Relaxed structures: P63/mmc Be(0001) on Pna21 BiInO3(110)

15 cells of Be(0001) on 1 of BiInO3(110), with [25-70] along [1-10]; the film is strained by +3.5% and −0.7% in the plane and +0.0% along its normal. The learned potential PET-MAD placed the film on the substrate, for up to three pairs of terminations. DFT then relaxed up to 6 Å on each side of the interface, with the rest of the substrate held and the rest of the film rigid, and the same atoms of each slab alone.

The interface (Be90Bi20In20O60), relaxed in r2SCAN+rVV10:
190
Lattice="8.1991 0 0 0 8.3225 0 0 0 44.8" pbc="T T F"
O 2.916 5.25 6.736
O 7.998 5.926 6.667
Bi 0.975 4.319 6.963
Bi 4.972 4.267 6.978
O 5.208 6.026 8.048
O 6.957 3.767 8.053
O 5.197 1.103 8.424
O 2.432 8.136 8.514
In 7.249 6.088 8.62
In 3.117 6.223 8.594
In 3.215 1.72 8.768
In 7.141 1.853 8.791
O 3.892 3.711 8.77
O 1.152 5.233 8.981
O 1.049 1.975 9.344
O 7.469 8.073 9.34
Bi 1.214 0.002 10.446
Bi 5.324 8.304 10.485
O 6.738 5.413 10.666
O 3.674 6.054 10.68
O 3.415 1.198 10.837
O 6.377 1.946 10.795
Bi 4.835 4.208 10.909
Bi 0.738 4.132 11.008
O 0.906 6.073 12.049
O 2.688 3.87 12.113
O 0.854 1.204 12.384
O 6.38 8.034 12.513
In 2.922 1.855 12.79
In 7.024 1.855 12.793
In 2.926 6.017 12.792
In 7.023 6.017 12.789
O 7.666 3.872 13.069
O 4.994 5.366 13.198
O 3.162 8.034 13.45
O 4.948 1.941 13.511
Bi 1.009 8.309 14.602
Bi 5.099 8.309 14.591
O 2.078 1.941 14.819
O 2.394 5.366 14.792
O 7.304 1.204 14.882
O 7.619 6.102 14.855
Bi 0.489 4.148 15.072
Bi 4.598 4.148 15.082
O 6.535 3.872 16.224
O 4.749 6.102 16.163
O 4.703 1.204 16.476
O 2.031 8.034 16.605
In 2.675 1.855 16.885
In 6.772 1.855 16.882
In 2.673 6.017 16.881
In 6.776 6.017 16.884
O 3.317 3.872 17.161
O 0.645 5.366 17.29
O 7.012 8.034 17.542
O 0.599 1.941 17.603
Bi 0.75 8.309 18.683
Bi 4.859 8.309 18.694
O 5.928 1.941 18.91
O 6.244 5.366 18.884
O 3.27 6.102 18.947
O 2.954 1.204 18.974
Bi 0.249 4.148 19.174
Bi 4.339 4.148 19.164
O 2.186 3.872 20.316
O 0.4 6.102 20.254
O 0.354 1.204 20.568
O 5.881 8.034 20.697
In 2.422 1.855 20.974
In 6.525 1.855 20.977
In 2.426 6.017 20.976
In 6.523 6.017 20.973
O 7.167 3.872 21.253
O 4.495 5.366 21.382
O 2.647 8.045 21.604
O 4.448 1.956 21.666
Bi 4.587 0.086 22.809
Bi 0.57 8.316 22.753
O 6.773 1.172 23.044
O 1.561 1.976 22.963
O 1.975 5.329 22.986
O 7.085 6.112 22.997
Bi 4.185 4.145 23.283
Bi 0.001 4.219 23.322
O 4.256 1.538 24.546
O 6.103 3.889 24.496
O 4.301 6.012 24.46
O 1.808 8.069 24.613
In 6.323 1.82 25.028
In 2.191 1.879 24.986
In 2.192 5.995 25.037
In 6.34 6.067 25.026
O 0.158 5.515 25.309
O 2.729 3.868 25.642
O 0.141 1.802 25.728
O 6.396 8.055 25.764
Bi 0.164 8.158 26.789
Be 2.871 3.858 27.184
Bi 3.729 7.786 27.172
O 4.114 3.385 28.028
O 1.626 4.035 28.096
Be 5.265 4.072 28.821
Be 0.865 5.099 28.879
Be 1.374 2.822 29.047
Be 2.002 0.679 29.141
Be 3.667 2.32 29.082
Be 6.905 5.669 29.096
Be 7.98 1.202 29.176
Be 7.339 3.434 29.192
Be 4.803 6.374 29.195
Be 6.426 7.901 29.217
Be 5.916 1.768 29.263
Be 2.535 6.863 29.271
Be 0.349 7.264 29.298
Be 4.278 0.182 29.405
Be 2.422 2.022 30.897
Be 0.182 2.523 30.916
Be 7.863 4.699 30.9
Be 5.622 5.235 30.909
Be 3.487 5.806 30.94
Be 0.765 0.248 30.982
Be 6.787 0.819 31.02
Be 4.602 1.468 30.992
Be 6.167 3.075 30.991
Be 4.011 3.626 31.039
Be 1.862 4.134 31.014
Be 1.338 6.313 30.973
Be 7.318 6.893 31.021
Be 5.152 7.499 31.031
Be 2.962 8.062 31.047
Be 0.892 5.097 32.743
Be 4.215 0.132 32.791
Be 2.022 0.695 32.773
Be 8.041 1.237 32.776
Be 5.859 1.79 32.767
Be 3.643 2.349 32.768
Be 1.457 2.89 32.767
Be 7.481 3.453 32.764
Be 5.294 4.008 32.761
Be 3.097 4.566 32.752
Be 6.918 5.649 32.765
Be 4.743 6.224 32.77
Be 2.572 6.794 32.776
Be 0.394 7.337 32.77
Be 6.419 7.884 32.768
Be 0.762 0.272 34.557
Be 6.775 0.827 34.557
Be 4.588 1.382 34.557
Be 2.402 1.937 34.557
Be 0.216 2.491 34.557
Be 6.228 3.046 34.557
Be 4.042 3.601 34.557
Be 1.855 4.156 34.557
Be 7.868 4.711 34.557
Be 5.682 5.266 34.557
Be 3.495 5.821 34.557
Be 1.309 6.375 34.557
Be 7.322 6.93 34.557
Be 5.135 7.485 34.557
Be 2.949 8.04 34.557
Be 4.208 0.117 36.343
Be 2.021 0.671 36.343
Be 8.034 1.226 36.343
Be 5.848 1.781 36.343
Be 3.661 2.336 36.343
Be 1.475 2.891 36.343
Be 7.487 3.446 36.343
Be 5.301 4 36.343
Be 3.115 4.555 36.343
Be 0.928 5.11 36.343
Be 6.941 5.665 36.343
Be 4.754 6.22 36.343
Be 2.568 6.775 36.343
Be 0.382 7.329 36.343
Be 6.394 7.884 36.343
Be 0.762 0.274 38.164
Be 6.774 0.829 38.164
Be 4.588 1.383 38.164
Be 2.402 1.938 38.164
Be 0.215 2.493 38.164
Be 6.228 3.048 38.164
Be 4.042 3.603 38.164
Be 1.855 4.157 38.164
Be 7.868 4.712 38.164
Be 5.681 5.267 38.164
Be 3.495 5.822 38.164
Be 1.308 6.377 38.164
Be 7.321 6.932 38.164
Be 5.135 7.487 38.164
Be 2.948 8.041 38.164

The strained slab of P63/mmc Be(0001) alone (Be90), relaxed in r2SCAN+rVV10:
90
Lattice="8.1991 0 0 0 8.3225 0 0 0 22.4" pbc="T T F"
Be 4.193 0.143 6.676
Be 2.007 0.698 6.676
Be 8.02 1.253 6.676
Be 5.833 1.807 6.676
Be 3.647 2.362 6.676
Be 1.46 2.917 6.676
Be 7.473 3.472 6.676
Be 5.287 4.027 6.676
Be 3.1 4.582 6.676
Be 0.914 5.136 6.676
Be 6.926 5.691 6.676
Be 4.74 6.246 6.676
Be 2.553 6.801 6.676
Be 0.367 7.356 6.676
Be 6.38 7.911 6.676
Be 0.755 0.283 8.506
Be 6.768 0.838 8.506
Be 4.581 1.393 8.506
Be 2.395 1.948 8.506
Be 0.208 2.503 8.506
Be 6.221 3.058 8.506
Be 4.035 3.612 8.506
Be 1.848 4.167 8.506
Be 7.861 4.722 8.506
Be 5.675 5.277 8.506
Be 3.488 5.832 8.506
Be 1.302 6.387 8.506
Be 7.314 6.941 8.506
Be 5.128 7.496 8.506
Be 2.942 8.051 8.506
Be 4.202 0.136 10.292
Be 2.016 0.691 10.292
Be 8.028 1.246 10.292
Be 5.842 1.801 10.292
Be 3.655 2.356 10.292
Be 1.469 2.91 10.292
Be 7.482 3.465 10.292
Be 5.295 4.02 10.292
Be 3.109 4.575 10.292
Be 0.922 5.13 10.292
Be 6.935 5.685 10.292
Be 4.749 6.239 10.292
Be 2.562 6.794 10.292
Be 0.376 7.349 10.292
Be 6.389 7.904 10.292
Be 0.758 0.283 12.089
Be 6.77 0.838 12.089
Be 4.584 1.393 12.089
Be 2.397 1.947 12.089
Be 0.211 2.502 12.089
Be 6.224 3.057 12.089
Be 4.037 3.612 12.089
Be 1.851 4.167 12.089
Be 7.864 4.721 12.089
Be 5.677 5.276 12.089
Be 3.491 5.831 12.089
Be 1.304 6.386 12.089
Be 7.317 6.941 12.089
Be 5.13 7.496 12.089
Be 2.944 8.05 12.089
Be 4.203 0.127 13.874
Be 2.017 0.682 13.874
Be 8.03 1.237 13.874
Be 5.843 1.792 13.874
Be 3.657 2.347 13.874
Be 1.47 2.901 13.874
Be 7.483 3.456 13.874
Be 5.296 4.011 13.874
Be 3.11 4.566 13.874
Be 0.924 5.121 13.874
Be 6.936 5.676 13.874
Be 4.75 6.23 13.874
Be 2.563 6.785 13.874
Be 0.377 7.34 13.874
Be 6.39 7.895 13.874
Be 0.757 0.284 15.696
Be 6.77 0.839 15.696
Be 4.584 1.394 15.696
Be 2.397 1.949 15.696
Be 0.211 2.504 15.696
Be 6.223 3.059 15.696
Be 4.037 3.613 15.696
Be 1.85 4.168 15.696
Be 7.863 4.723 15.696
Be 5.677 5.278 15.696
Be 3.49 5.833 15.696
Be 1.304 6.388 15.696
Be 7.317 6.942 15.696
Be 5.13 7.497 15.696
Be 2.944 8.052 15.696

The interface (Be90Bi20In20O60), relaxed in r2SCAN+rVV10:
190
Lattice="8.1991 0 0 0 8.3225 0 0 0 46.08" pbc="T T F"
Bi 1.804 0.416 7.03
O 8.114 0.907 7.532
O 2.711 2.173 7.502
Bi 5.139 3.819 7.975
O 5.202 5.979 8.739
O 7.079 3.942 8.813
O 5.282 1.857 8.991
O 2.564 8.061 9.001
In 7.414 1.817 9.248
In 3.12 1.898 9.517
In 7.22 5.972 9.51
In 3.18 6.12 9.551
O 3.714 3.993 9.679
O 1.121 5.635 9.963
O 7.459 8 10.174
O 1.075 1.941 10.287
Bi 5.439 0.095 11.282
Bi 1.204 8.309 11.28
O 3.477 1.27 11.55
O 6.498 1.951 11.517
O 6.731 5.35 11.51
O 3.807 6.123 11.575
Bi 0.74 4.209 11.701
Bi 4.824 4.16 11.778
O 2.684 3.883 12.891
O 0.893 6.141 12.872
O 0.854 1.204 13.149
O 6.38 8.034 13.279
In 2.922 1.855 13.556
In 7.024 1.855 13.559
In 2.926 6.017 13.557
In 7.023 6.017 13.555
O 7.666 3.872 13.835
O 4.994 5.366 13.964
O 3.162 8.034 14.215
O 4.948 1.941 14.277
Bi 1.009 8.309 15.368
Bi 5.099 8.309 15.357
O 7.304 1.204 15.648
O 2.078 1.941 15.584
O 2.394 5.366 15.557
O 7.619 6.102 15.621
Bi 0.489 4.148 15.838
Bi 4.598 4.148 15.848
O 4.749 6.102 16.928
O 6.535 3.872 16.99
O 4.703 1.204 17.241
O 2.031 8.034 17.371
In 6.772 1.855 17.648
In 2.673 6.017 17.647
In 6.776 6.017 17.649
In 2.675 1.855 17.651
O 3.317 3.872 17.927
O 0.645 5.366 18.056
O 7.012 8.034 18.307
O 0.599 1.941 18.369
Bi 0.75 8.309 19.449
Bi 4.859 8.309 19.46
O 6.244 5.366 19.649
O 2.954 1.204 19.74
O 5.928 1.941 19.676
O 3.27 6.102 19.713
Bi 0.249 4.148 19.94
Bi 4.339 4.148 19.93
O 0.4 6.102 21.02
O 2.186 3.872 21.082
O 0.354 1.204 21.333
O 5.881 8.034 21.463
In 2.422 1.855 21.74
In 6.525 1.855 21.742
In 2.426 6.017 21.741
In 6.523 6.017 21.738
O 7.167 3.872 22.018
O 4.495 5.366 22.148
O 4.449 1.911 22.394
O 2.62 8.05 22.4
Bi 0.56 8.297 23.513
Bi 4.602 0.055 23.553
O 1.514 1.945 23.701
O 1.756 5.466 23.689
O 6.78 1.191 23.806
O 7.024 6.045 23.837
Bi 8.175 4.176 23.974
Bi 4.228 4.08 24.207
O 4.262 1.546 25.196
O 4.28 6.031 25.319
O 6.105 3.883 25.436
O 1.796 8.052 25.5
In 2.167 1.874 25.725
In 2.174 5.955 25.75
In 6.34 1.772 25.829
O 2.668 3.899 25.87
In 6.305 6.034 25.931
O 0.161 1.761 26.483
O 0.167 5.946 26.467
O 6.481 8.056 26.58
Bi 0.261 8.046 27.427
Bi 4.106 2.563 28.137
O 5.621 5.966 28.786
O 2.865 6.821 28.972
Be 4.378 6.789 29.076
Be 5.905 4.767 29.806
Be 6.389 6.99 29.828
Be 2.101 5.801 29.915
Be 1.506 3.597 30.03
Be 2.591 8.056 29.982
Be 4.808 0.497 30.137
Be 6.963 0.866 30.133
Be 0.874 1.399 30.126
Be 7.591 3.081 30.067
Be 8.187 5.232 30.12
Be 3.059 1.857 30.246
Be 5.419 2.571 30.226
Be 3.646 3.982 30.219
Be 0.259 7.487 30.202
Be 4.632 5.161 31.838
Be 6.826 5.786 31.824
Be 5.159 7.36 31.82
Be 1.359 0.123 31.854
Be 3.544 0.627 31.919
Be 5.726 1.282 31.94
Be 7.895 1.847 31.925
Be 1.893 2.386 31.905
Be 6.307 3.578 31.859
Be 0.281 4.048 31.943
Be 2.445 4.637 31.858
Be 0.865 6.259 31.882
Be 4.106 2.872 31.982
Be 2.99 6.795 31.977
Be 7.337 7.968 31.958
Be 4.804 0.311 33.691
Be 6.998 0.887 33.701
Be 0.966 1.411 33.689
Be 3.166 1.964 33.705
Be 5.36 2.552 33.708
Be 7.538 3.104 33.69
Be 1.528 3.636 33.681
Be 3.715 4.198 33.692
Be 5.892 4.764 33.664
Be 8.071 5.323 33.694
Be 2.056 5.852 33.69
Be 4.255 6.417 33.67
Be 6.434 6.988 33.675
Be 0.426 7.523 33.693
Be 2.6 8.071 33.691
Be 1.361 0.166 35.481
Be 3.547 0.72 35.481
Be 5.734 1.275 35.481
Be 7.92 1.83 35.481
Be 1.907 2.385 35.481
Be 4.094 2.94 35.481
Be 6.28 3.495 35.481
Be 0.268 4.049 35.481
Be 2.454 4.604 35.481
Be 4.641 5.159 35.481
Be 6.827 5.714 35.481
Be 0.814 6.269 35.481
Be 3.001 6.824 35.481
Be 5.187 7.378 35.481
Be 7.373 7.933 35.481
Be 4.806 0.321 37.266
Be 6.993 0.876 37.266
Be 0.98 1.431 37.266
Be 3.167 1.986 37.266
Be 5.353 2.541 37.266
Be 7.539 3.095 37.266
Be 1.527 3.65 37.266
Be 3.713 4.205 37.266
Be 5.9 4.76 37.266
Be 8.086 5.315 37.266
Be 2.073 5.87 37.266
Be 4.26 6.424 37.266
Be 6.446 6.979 37.266
Be 0.433 7.534 37.266
Be 2.62 8.089 37.266
Be 1.36 0.164 39.088
Be 3.547 0.719 39.088
Be 5.733 1.274 39.088
Be 7.92 1.829 39.088
Be 1.907 2.383 39.088
Be 4.093 2.938 39.088
Be 6.28 3.493 39.088
Be 0.267 4.048 39.088
Be 2.454 4.603 39.088
Be 4.64 5.157 39.088
Be 6.827 5.712 39.088
Be 0.814 6.267 39.088
Be 3 6.822 39.088
Be 5.187 7.377 39.088
Be 7.373 7.932 39.088

The interface (Be90Bi20In20O60), relaxed in r2SCAN+rVV10:
190
Lattice="8.1991 0 0 0 8.3225 0 0 0 44.8" pbc="T T F"
Bi 1.261 4.362 6.544
O 3.09 5.416 6.529
O 2.349 2.658 6.716
Bi 4.95 4.159 6.846
O 7.081 3.834 7.748
O 5.376 6.034 7.748
O 5.213 1.299 8.288
In 3.099 1.834 8.456
O 1.119 5.329 8.533
In 3.251 6.17 8.502
O 2.621 8.103 8.546
In 7.194 1.912 8.601
O 3.977 3.887 8.742
In 7.242 5.916 8.664
O 7.491 7.995 9.109
O 0.988 1.921 9.283
Bi 5.25 0.14 10.266
Bi 1.196 8.311 10.268
O 3.462 1.424 10.644
O 6.447 1.985 10.634
O 6.73 5.253 10.598
O 3.694 6.002 10.587
Bi 4.791 4.104 10.857
Bi 0.742 4.079 10.988
O 0.891 6.053 11.913
O 2.623 3.877 12.104
O 0.854 1.204 12.251
O 6.38 8.034 12.38
In 2.922 1.855 12.658
In 7.024 1.855 12.661
In 2.926 6.017 12.659
In 7.023 6.017 12.656
O 7.666 3.872 12.936
O 4.994 5.366 13.066
O 3.162 8.034 13.317
O 4.948 1.941 13.379
Bi 1.009 8.309 14.47
Bi 5.099 8.309 14.459
O 7.304 1.204 14.75
O 2.078 1.941 14.686
O 2.394 5.366 14.659
O 7.619 6.102 14.723
Bi 0.489 4.148 14.939
Bi 4.598 4.148 14.95
O 4.749 6.102 16.03
O 6.535 3.872 16.092
O 4.703 1.204 16.343
O 2.031 8.034 16.472
In 6.772 1.855 16.75
In 2.673 6.017 16.748
In 2.675 1.855 16.752
In 6.776 6.017 16.751
O 3.317 3.872 17.028
O 0.645 5.366 17.157
O 7.012 8.034 17.409
O 0.599 1.941 17.471
Bi 0.75 8.309 18.551
Bi 4.859 8.309 18.561
O 2.954 1.204 18.842
O 5.928 1.941 18.778
O 6.244 5.366 18.751
O 3.27 6.102 18.815
Bi 0.249 4.148 19.042
Bi 4.339 4.148 19.031
O 0.4 6.102 20.122
O 2.186 3.872 20.183
O 0.354 1.204 20.435
O 5.881 8.034 20.564
In 2.422 1.855 20.841
In 6.525 1.855 20.844
In 2.426 6.017 20.843
In 6.523 6.017 20.84
O 7.167 3.872 21.12
O 4.495 5.366 21.25
O 4.448 1.911 21.488
O 2.624 8.049 21.513
Bi 0.564 0.003 22.642
Bi 4.593 0.061 22.638
O 1.548 1.952 22.832
O 1.774 5.442 22.802
O 6.786 1.205 22.892
O 7.079 6.055 22.904
Bi 8.196 4.146 23.052
Bi 4.166 4.061 23.315
O 4.253 1.585 24.291
O 4.252 6.031 24.394
O 6.085 3.894 24.501
O 1.772 8.047 24.673
In 6.312 1.8 24.898
In 2.171 1.888 24.902
In 2.153 5.938 24.882
In 6.297 6.039 24.912
O 2.65 3.896 25.01
O 0.118 1.738 25.522
O 0.13 5.98 25.584
O 6.452 8.04 25.6
Bi 0.196 8.047 26.51
Bi 4.077 0.893 27.377
O 0.792 2.184 28.44
O 1.869 6.185 28.379
Be 2.111 2.619 29.144
Be 7.957 3.149 29.1
Be 1.506 4.901 29.216
Be 3.197 6.467 29.183
Be 0.323 0.936 29.293
Be 6.247 1.405 29.318
Be 5.843 3.7 29.291
Be 7.373 5.313 29.331
Be 5.317 5.855 29.321
Be 0.904 7.042 29.285
Be 6.929 7.532 29.334
Be 3.748 4.264 29.388
Be 2.69 0.425 29.511
Be 4.188 2.119 29.523
Be 4.787 8.035 29.453
Be 0.225 4.385 31.049
Be 7.311 0.512 31.127
Be 6.8 2.713 31.091
Be 2.399 3.873 31.052
Be 4.01 5.527 31.144
Be 7.901 6.587 31.118
Be 1.304 8.296 31.098
Be 5.075 1.039 31.2
Be 2.916 1.67 31.211
Be 0.759 2.183 31.235
Be 4.606 3.307 31.181
Be 6.21 4.922 31.165
Be 5.712 7.13 31.161
Be 3.476 7.701 31.186
Be 1.873 6.086 31.252
Be 0.379 0.917 32.947
Be 6.404 1.459 32.922
Be 2.018 2.596 32.945
Be 5.859 3.674 32.936
Be 1.468 4.803 32.936
Be 7.49 5.354 32.93
Be 5.301 5.886 32.944
Be 0.93 7.018 32.947
Be 6.956 7.573 32.946
Be 2.57 0.361 32.957
Be 4.211 2.018 32.97
Be 8.027 3.141 32.951
Be 3.653 4.244 32.951
Be 3.12 6.451 32.953
Be 4.764 8.115 32.96
Be 7.326 0.506 34.739
Be 5.139 1.06 34.739
Be 2.953 1.615 34.739
Be 0.766 2.17 34.739
Be 6.779 2.725 34.739
Be 4.593 3.28 34.739
Be 2.406 3.835 34.739
Be 0.22 4.389 34.739
Be 6.232 4.944 34.739
Be 4.046 5.499 34.739
Be 1.86 6.054 34.739
Be 7.872 6.609 34.739
Be 5.686 7.164 34.739
Be 3.499 7.718 34.739
Be 1.313 8.273 34.739
Be 2.572 0.35 36.524
Be 0.386 0.905 36.524
Be 6.398 1.46 36.524
Be 4.212 2.015 36.524
Be 2.026 2.57 36.524
Be 8.038 3.124 36.524
Be 5.852 3.679 36.524
Be 3.665 4.234 36.524
Be 1.479 4.789 36.524
Be 7.492 5.344 36.524
Be 5.305 5.899 36.524
Be 3.119 6.453 36.524
Be 0.932 7.008 36.524
Be 6.945 7.563 36.524
Be 4.759 8.118 36.524
Be 7.325 0.507 38.346
Be 5.139 1.062 38.346
Be 2.953 1.617 38.346
Be 0.766 2.172 38.346
Be 6.779 2.727 38.346
Be 4.592 3.281 38.346
Be 2.406 3.836 38.346
Be 0.219 4.391 38.346
Be 6.232 4.946 38.346
Be 4.046 5.501 38.346
Be 1.859 6.056 38.346
Be 7.872 6.61 38.346
Be 5.685 7.165 38.346
Be 3.499 7.72 38.346
Be 1.313 8.275 38.346
